Relaxed structures: amorphous Si31Al23Sr23Zr23 oxynitride with 44% N

A learned potential made each cell by melting and quenching, and DFT then relaxed it at 0 K.

A cell of the glass, with its volume free (Al10N26O32Si13Sr10Zr10), relaxed in r2SCAN+rVV10:
101
Lattice="11.054 0 0 0 11.054 0 0 0 11.054" pbc="T T T"
Si 7.628 7.989 0.244
Sr 4.939 10.155 0.427
Si 1.478 0.193 0.528
N 8.16 6.429 0.705
O 9.651 3.412 0.84
N 0.707 1.684 0.892
Zr 7.633 2.453 0.868
Zr 3.329 5.138 0.937
O 8.076 9.361 1.029
Sr 10.492 5.741 1.315
N 9.101 1.03 1.438
N 4.17 3.156 1.366
Si 10.361 2.149 1.701
Zr 6.386 5.667 1.661
N 2.076 10.185 1.847
N 6.514 0.907 1.942
Zr 2.405 2.355 1.968
O 10.857 8.058 1.974
N 1.708 4.407 2.129
O 4.455 6.104 2.196
N 6.891 3.762 2.376
Zr 8.158 10.69 2.519
Zr 5.42 2.219 2.942
O 6.743 7.553 2.881
O 4.62 9.451 2.898
Si 3.288 10.529 3.018
N 3.616 1.108 3.185
Zr 0.469 9.375 3.181
N 10.747 2.517 3.349
Al 0.519 4.213 3.61
O 10.21 5.35 3.635
Si 5.762 8.523 3.722
N 9.903 10.549 3.811
Sr 8.442 3.93 4.297
Sr 9.234 7.347 4.412
O 6.839 9.609 4.446
O 2.537 9.987 4.409
Al 10.219 1.188 4.56
O 0.485 8.161 4.736
O 6.068 2.107 4.945
O 5.032 7.608 4.875
O 1.385 4.566 5.111
Sr 2.52 6.863 5.31
N 8.716 1.805 5.572
Si 3.202 10.534 5.837
O 7.558 5.668 5.959
O 4.695 10.107 5.958
O 2.925 1.041 6.058
Si 7.153 1.745 6.117
N 0.045 1.288 6.191
Al 6.379 9.843 6.21
Zr 5.815 6.618 6.477
Sr 10.932 9.788 6.497
Sr 4.371 2.96 6.633
Si 0.8 4.424 6.642
O 4.194 5.42 6.556
N 10.152 4.038 6.699
Si 9.847 2.25 6.901
O 2.261 9.696 6.869
O 6.705 0.393 6.981
Al 1.574 1.549 7.045
O 6.916 2.892 7.243
Al 8.846 5.34 7.211
N 6.753 8.367 7.218
O 1.776 3.268 7.333
N 9.717 6.996 7.316
N 1.293 5.762 7.583
O 3.422 7.572 7.721
O 9.109 9.929 7.753
Al 8.531 8.338 7.892
Si 2.543 8.817 8.248
Si 0.083 6.743 8.33
N 9.446 2.083 8.532
O 0.958 8.228 8.487
O 1.627 0.9 8.647
O 5.016 4.167 8.643
Zr 3.263 5.632 8.622
N 4.352 1.282 8.75
O 5.621 6.584 8.734
Al 6.065 0.663 8.761
Al 7.872 2.95 8.775
N 7.845 4.904 8.912
Al 6.274 8.341 9.157
Si 3.021 0.396 9.382
Si 6.152 5.141 9.387
O 6.25 10.122 9.408
N 3.124 9.737 9.492
N 8.127 7.961 9.639
Sr 0.44 3.206 9.776
N 10.657 6.143 9.853
Sr 9.241 10.854 9.92
N 6.802 1.993 9.982
O 2.85 3.991 10.028
Al 8.822 6.225 9.968
Zr 4.513 2.791 10.317
O 2.955 6.519 10.414
O 0.413 10.369 10.769
N 2.98 0.95 11.033
N 5.68 4.805 10.961
O 5.992 8.034 11.031
Sr 1.262 8.209 10.998

A cell of the glass, with its volume free (Al10N26O34Si14Sr10Zr10), relaxed in r2SCAN+rVV10:
104
Lattice="11.2424 0 0 0 11.2424 0 0 0 11.2424" pbc="T T T"
Si 8.84 6.281 0.327
N 7.194 6.856 0.293
N 0.296 2.811 0.351
Si 6.534 0.935 0.456
N 8.361 1.096 0.462
Sr 1.114 6.739 0.622
Sr 3.042 1.742 0.888
Al 4.013 4.987 0.944
O 5.749 4.743 1.011
N 9.536 9.757 1.129
O 5.589 1.98 1.184
O 3.662 6.758 1.264
O 1.834 9.035 1.498
O 6.72 10.788 1.499
Si 8.359 10.934 1.51
Sr 9.443 3.437 1.916
N 9.624 6.186 1.863
Sr 4.366 9.459 1.921
Si 10.326 10.09 2.634
N 3.516 4.702 2.708
O 1.968 2.438 2.916
Si 3.477 6.446 2.88
O 0.388 11.044 2.882
Sr 6.727 5.957 2.992
O 3.804 0.381 3.094
O 8.995 11.045 3.071
Si 9.833 7.15 3.244
Al 1.412 8.921 3.197
N 1.928 7.058 3.427
N 10.787 8.629 3.367
Sr 5.415 2.176 3.538
Al 0.757 1.373 3.718
Si 2.54 3.734 3.699
N 4.677 7.251 3.796
N 10.509 2.376 4.016
O 7.247 3.82 4.022
O 8.421 7.625 3.98
N 1.261 4.566 4.409
N 2.669 9.572 4.406
Si 3.143 11.208 4.512
O 6.664 11.222 4.535
Si 1.042 6.214 4.628
N 10.554 6.294 4.633
O 1.828 0.792 5.008
O 3.444 3.357 5.046
Sr 6.645 8.898 5.111
Zr 10.537 3.915 5.224
Sr 8.903 0.86 5.305
Zr 3.37 7.875 5.282
Si 7.188 3.673 5.667
O 4.207 0.266 5.791
Al 5.937 0.526 5.979
O 6.321 2.262 5.995
Zr 9.692 7.88 5.952
O 8.738 3.362 6.118
N 1.839 6.568 6.166
O 9.725 9.857 6.184
Zr 2.34 4.414 6.452
N 6.418 4.866 6.555
O 4.755 8.409 6.552
O 7.955 7.486 6.655
N 0.55 3.516 6.812
O 11.126 0.896 7.02
O 6.88 11.126 7.305
Al 10.727 10.489 7.507
Sr 2.5 0.079 7.567
O 0.948 9.459 7.602
O 10.484 7.288 7.757
Si 0.173 2.259 7.873
Zr 7.102 6.061 7.907
O 3.48 4.233 8.047
Al 4.649 8.309 8.31
Sr 5.507 2.867 8.357
Zr 1.462 7.528 8.37
O 9.013 5.215 8.469
O 4.321 10.016 8.657
O 1.56 1.991 8.807
N 3.37 7.09 8.83
O 6.253 7.785 8.8
O 7.749 2.262 9.03
Si 10.247 6.232 9.026
Zr 7.726 0.147 9.056
N 10.411 2.768 9.135
N 9.815 10.911 9.059
Al 3.939 5.382 9.345
N 0.588 5.695 9.329
Al 8.806 3.626 9.411
N 5.849 5.108 9.521
Zr 1.193 3.742 10.024
O 7.94 9.515 10.14
N 5.884 0.438 10.197
O 0.936 8.587 10.208
Si 4.64 10.463 10.214
N 9.729 7.127 10.376
Zr 10.048 9.318 10.412
Al 6.736 8.276 10.451
Zr 10.464 1.315 10.708
N 3.037 4.462 10.773
O 5.271 9.1 10.925
N 8.341 4.607 11.027
Si 6.677 5.245 10.998
N 3.24 10.843 11.018
O 0.334 10.952 11.084
Al 1.732 9.899 11.208

A cell of the glass, with its volume free (Al9N25O32Si13Sr10Zr10), relaxed in r2SCAN+rVV10:
99
Lattice="11.0312 0 0 0 11.0312 0 0 0 11.0312" pbc="T T T"
Sr 5.35 5.825 0.549
Zr 9.117 7.182 0.506
N 1.932 7.846 0.517
Zr 9.754 1.358 0.63
Al 10.992 4.328 0.608
N 7.855 5.652 0.596
O 9.838 10.358 0.684
O 10.9 6.015 0.898
O 7.857 0.909 1.003
O 2.552 10.435 1.042
N 5.576 10.017 1.162
N 1.227 3.301 1.427
N 4.3 1.732 1.565
Zr 7.847 9.978 1.674
Al 4.039 11.003 1.697
Sr 6.644 2.682 2.048
Si 2.707 7.44 1.978
O 4.337 7.635 2.05
O 9.374 7.886 2.332
O 2.398 5.937 2.419
Sr 0.267 10.003 2.543
N 10.483 1.495 2.551
Sr 3.427 3.839 2.733
Al 5.2 9.022 2.699
O 5.887 4.993 2.912
Al 0.556 2.821 3.133
O 2.021 8.376 3.197
Sr 0.273 6.424 3.5
N 6.747 8.984 3.537
O 3.922 10.126 3.458
N 8.851 10.538 3.529
Sr 7.682 6.663 3.579
Si 9.323 1.11 3.753
O 8.106 2.174 3.817
O 10.892 4.127 4.204
O 1.898 2.636 4.341
Si 2.635 9.389 4.424
O 5.095 3.161 4.549
Si 5.715 4.64 4.527
Si 7.809 9.757 4.605
N 1.5 10.487 4.977
Sr 3.739 1.227 5.139
O 4.757 5.817 5.138
O 10.104 1.218 5.173
O 7.141 4.915 5.307
O 8.576 8.455 5.301
N 3.16 8.462 5.722
N 0.114 7.579 5.821
O 1.994 5.738 5.901
Al 3.53 6.722 5.935
O 7.382 10.729 5.873
Sr 8.515 2.968 5.982
Zr 1.095 3.669 5.963
Al 0.295 0.478 6.222
Si 9.823 8.452 6.374
Si 0.874 6.514 6.88
N 5.002 0.301 7.002
N 10.458 9.899 6.985
Zr 1.56 9.246 7.064
N 0.013 2.432 7.152
O 2.749 3.494 7.213
Si 6.649 0.188 7.273
Sr 6.615 6.084 7.436
N 10.86 5.287 7.483
O 8.953 7.395 7.492
N 1.866 0.305 7.559
O 4.181 6.551 7.621
O 7.247 1.687 7.782
N 1.605 7.354 8.184
O 5.461 3.982 8.309
Si 9.638 6.146 8.345
Zr 3.778 0.242 8.488
O 7.035 10.184 8.511
Zr 3.601 4.444 8.678
Zr 10.505 3.414 8.836
N 8.636 4.859 8.855
Al 6.247 2.521 9.042
Si 4.016 7.515 8.999
Al 1.112 0.653 9.252
N 3.71 9.195 9.332
Sr 9.485 9.828 9.302
O 5.609 7.446 9.532
O 10.194 7.044 9.644
O 10.579 1.359 9.664
O 0.967 9.97 9.704
N 5.116 1.277 9.789
O 3.377 6.265 9.917
N 1.101 4.326 9.978
N 2.396 1.65 10.203
Zr 1.227 6.564 10.157
Zr 6.038 9.425 10.196
O 6.916 3.391 10.443
Si 8.198 4.408 10.522
Al 2.3 9.424 10.697
N 3.735 3.725 10.794
Si 4.074 1.986 10.934
Si 2.046 3.2 10.939
N 9.538 3.452 10.996
N 7.767 8.727 10.964

A cell of the glass, with its volume free (Al10N26O32Si13Sr10Zr10), relaxed in r2SCAN+rVV10:
101
Lattice="11.2195 0 0 0 11.2195 0 0 0 11.2195" pbc="T T T"
Zr 6.412 0.922 0.199
O 1.92 4.416 0.166
O 7.786 2.792 0.329
N 4.508 0.446 0.389
Zr 0.063 4.876 0.489
Sr 3.641 6.114 0.455
N 3.081 8.677 0.498
N 5.34 3.922 0.703
Sr 9.614 10.595 0.941
Sr 7.941 6.637 1.047
O 7.152 10.155 1.134
Al 0.157 8.125 1.527
Si 8.686 3.005 1.712
N 9.932 4.054 1.799
O 0.589 6.378 1.92
O 8.866 1.393 2.143
Si 2.884 9.186 2.134
O 9.756 8.344 2.216
Al 4.158 0.817 2.343
O 2.841 10.82 2.28
O 6.021 1.104 2.422
N 3.608 2.667 2.57
Zr 5.287 3.827 2.67
O 4.976 5.91 2.656
N 1.365 8.707 2.787
O 7.48 3.313 2.882
N 4.22 8.545 2.929
Al 7.469 1.527 3.285
O 7.327 7.39 3.381
Al 1.311 7.029 3.481
Si 4.261 7.058 3.618
Sr 6.158 9.693 3.871
O 2.814 6.328 3.988
Si 3.025 2.273 4.135
Zr 9.26 7.56 4.15
O 1.367 2.099 4.199
Sr 10.651 4.335 4.193
N 3.946 0.805 4.38
Sr 1.48 10.627 4.512
Al 6.738 6.219 4.62
O 0.051 6.784 4.695
O 5.866 4.625 4.755
N 7.784 1.021 4.924
N 8.56 5.774 5.068
N 5.093 7.159 5.198
N 3.202 3.308 5.502
O 10.497 10.835 5.621
O 10.342 2.465 5.686
Al 9.447 0.971 5.788
O 3.35 9.444 5.794
N 8.814 8.431 5.91
Zr 4.201 4.912 6.054
Sr 7.661 3.617 6.238
Zr 4.086 0.352 6.341
Zr 1.182 2.659 6.267
Si 3.99 8.047 6.264
N 5.927 10.48 6.32
Si 6.987 0.545 6.386
O 0.793 4.695 6.363
O 2.008 0.733 6.517
Al 10.151 9.446 6.643
Al 8.762 6.716 6.703
O 0.539 8.699 6.702
O 5.964 1.82 6.853
Zr 0.778 6.691 6.857
N 3.016 6.656 6.896
N 8.39 0.682 7.346
N 5.199 4.18 7.722
N 7.431 6.186 7.771
O 4.494 8.335 7.842
Sr 6.857 8.849 7.927
N 10.173 6.623 7.982
O 9.176 3.432 8.15
O 3.881 1.636 8.23
O 0.531 2.318 8.243
Si 5.239 2.531 8.224
Sr 0.965 11.033 8.352
Si 3.452 7.169 8.523
N 9.812 9.863 8.466
Al 6.041 5.521 8.73
Si 8.86 0.042 8.833
Si 10.347 2.632 8.975
Zr 9.004 5.22 9.172
N 2.013 7.474 9.336
O 4.551 6.305 9.381
O 9.919 1.149 9.568
Zr 10.102 8.126 9.636
N 5.996 2.407 9.751
O 2.618 10.139 9.765
N 7.657 10.998 10.009
O 10.507 3.732 10.151
N 7.16 5.1 10.176
O 5.619 9.259 10.329
N 8.281 8.342 10.502
Si 1.915 8.756 10.464
Sr 3.347 2.556 10.823
Si 6.536 3.675 10.772
O 9.999 6.224 10.768
Si 7.163 9.546 10.813
Al 4.089 10.043 10.851
N 0.287 8.908 11.062

A cell of the glass, with its volume free (Al10N24O32Si13Sr9Zr9), relaxed in r2SCAN+rVV10:
97
Lattice="10.9314 0 0 0 10.9314 0 0 0 10.9314" pbc="T T T"
O 4.65 2.546 0.128
N 6.759 3.99 0.123
N 1.617 4.405 0.177
O 0.43 1.721 0.43
Al 7.448 7.912 0.358
Al 6.04 5.727 0.615
O 6.578 9.388 0.647
Zr 8.985 1.123 0.715
N 4.166 5.663 0.746
Si 6.038 2.657 0.998
Al 0.296 3.522 0.987
N 6.924 1.204 1.056
N 9.421 3.963 1.13
N 10.623 10.038 1.416
Zr 9.287 6.077 1.453
Si 6.263 10.656 1.621
O 4.63 10.82 1.649
Si 0.399 0.665 1.778
N 7.318 6.577 1.764
N 2.486 8.603 1.774
Sr 3.076 2.945 2.008
Zr 3.2 6.695 2.266
O 1.909 0.534 2.387
Al 3.199 10.194 2.414
O 5.685 3.158 2.532
N 9.988 1.366 2.574
O 0.815 3.442 2.655
N 10.531 7.071 2.754
Zr 0.776 8.743 2.98
O 6.872 10.323 3.081
O 4.602 7.645 3.279
O 8.985 5.121 3.546
O 3.165 4.857 3.619
Zr 7.103 4.135 3.812
Zr 10.214 3.078 3.879
Sr 6.854 8.019 4.043
Si 10.04 6.269 4.182
N 3.389 10.003 4.237
N 2.126 7.365 4.32
Sr 8.912 0.086 4.411
N 8.038 2.613 4.359
Sr 5.534 1.057 4.544
Si 3.55 8.331 4.471
O 3.242 2.104 4.599
O 0.472 9.977 4.571
O 0.243 5.215 4.705
Al 1.929 5.587 4.747
Al 3.672 3.749 5.028
N 0.18 1.867 5.235
Zr 2 0.522 5.267
O 5.429 3.714 5.317
N 9.243 7.302 5.258
O 7.141 5.576 5.619
O 4.435 7.944 5.769
O 6.749 10.107 5.809
O 2.684 4.722 6.1
Si 8.493 6.287 6.389
O 3.789 0.134 6.708
Al 6.423 4.282 6.671
O 9.38 4.985 6.724
Sr 10.555 8.962 6.71
O 9.405 0.281 6.787
Si 10.649 1.354 6.792
Zr 5.26 9.536 6.897
N 1.111 0.477 7.239
Sr 3.375 6.512 7.517
O 7.406 3.234 7.668
N 8.003 7.103 7.824
O 10.332 2.58 7.856
O 2.069 8.69 7.921
Al 9.092 3.843 8.001
O 5.782 5.342 7.975
N 4.468 2.368 8.116
O 5.308 7.877 8.123
Si 4.228 0.717 8.272
Sr 7.704 0.749 8.4
Si 6.467 6.816 8.535
O 10.906 7.081 8.455
Al 1.645 10.348 8.596
N 5.484 10.599 8.642
Sr 1.751 2.761 8.977
O 3.401 4.674 9.211
Al 9.319 6.717 9.176
Si 1.217 7.89 9.186
O 2.955 0.346 9.303
Zr 5.132 3.682 9.348
N 9.055 4.949 9.511
N 0.53 9.375 9.723
N 2.388 7.011 9.958
O 8.644 2.359 10.056
N 6.451 6.877 10.187
Sr 4.368 8.934 10.334
O 9.044 10.523 10.286
Si 2.775 5.473 10.549
Si 8.465 3.886 10.649
N 9.291 7.814 10.815
Si 10.151 9.385 10.809

A cell of the glass, with its volume free (Al10N26O32Si13Sr10Zr10), relaxed in r2SCAN+rVV10:
101
Lattice="11.103 0 0 0 11.103 0 0 0 11.103" pbc="T T T"
Sr 7.878 10.657 0.093
Si 0.475 4.812 0.242
O 9.967 5.413 0.21
O 3.976 7.596 0.363
Zr 2.027 10.159 0.419
N 11.066 10.608 0.436
O 2.201 1.232 0.541
Zr 0.101 1.555 0.531
O 9.15 1.756 0.609
Si 6.075 2.442 0.857
O 4.442 2.764 0.88
N 7.069 3.77 0.855
N 6.256 9.115 0.85
O 7.039 6.479 1.014
Si 4.702 8.748 1.301
Sr 4.846 5.387 1.37
O 9.015 8.72 1.479
Zr 8.401 5.131 1.617
N 0.786 4.416 1.837
N 3.555 9.943 1.763
Al 10.324 9.781 1.905
N 6.58 1.251 1.976
Zr 7.336 8.04 2.405
O 0.606 8.856 2.476
N 0.08 1.696 2.585
Zr 8.723 1.652 2.639
Sr 2.74 2.598 2.803
O 5.027 8.018 2.849
Al 10.983 3.435 3.06
N 8.332 6.24 3.332
N 9.687 10.806 3.327
N 9.142 3.551 3.435
Si 5.988 1.152 3.573
Sr 0.375 6.289 3.606
O 4.299 4.864 3.848
Zr 3.93 9.562 3.796
O 5 2.42 3.913
Al 0.128 0.518 3.98
O 2.331 7.942 4.042
Si 1.112 9.006 4.057
N 1.799 10.596 4.277
O 7.446 1.258 4.38
O 0.913 3.546 4.436
N 7.599 8.878 4.44
N 5.385 10.912 4.393
Al 8.215 4.884 4.525
Al 9.315 9.668 4.745
Si 5.138 3.836 4.751
O 6.716 4.067 5.024
N 10.884 8.67 5.059
Al 7.025 10.543 5.247
O 1.263 5.894 5.696
Sr 3.58 6.629 5.695
N 2.728 1.698 5.85
O 3.881 9.094 5.76
Si 1.904 0.229 5.872
N 0.228 0.959 5.861
Al 1.124 2.696 5.901
Si 7.172 7.97 5.877
O 6.164 6.729 5.981
N 8.705 10.794 6.123
Sr 8.807 2.234 6.192
O 8.913 4.98 6.18
O 4.491 3.73 6.297
N 8.651 7.701 6.77
Al 10.549 8.126 6.765
N 6.496 9.32 6.831
Al 3.773 2.315 7.149
Si 0.939 5.472 7.205
Zr 4.672 9.997 7.262
N 0.627 3.74 7.371
Si 9.088 6.125 7.368
N 1.91 10.424 7.359
Al 0.13 0.013 7.555
Sr 6.119 4.925 7.67
N 10.743 6.504 7.73
O 10.472 9.548 7.905
Zr 8.301 9.755 7.891
N 4.908 1.177 8.036
O 2.325 5.856 8.002
O 7.255 2.753 8.193
N 3.845 8.514 8.459
O 0.127 1.372 8.712
Si 6.404 1.492 8.744
O 2.64 2.563 8.738
O 8.212 5.673 8.662
Si 0.931 2.851 8.8
Si 2.524 9.588 8.775
O 7.424 0.241 8.857
O 4.707 5.694 9.635
Zr 3.077 6.783 9.641
O 8.385 8.827 9.656
O 1.583 8.723 9.828
N 3.154 10.768 9.846
Sr 8.833 3.595 9.894
Sr 6.421 7.526 10.021
Zr 3.706 1.519 10.221
Sr 10.428 7.745 10.228
N 0.395 3.408 10.302
O 5.971 1.687 10.387
O 1.423 6.005 10.732
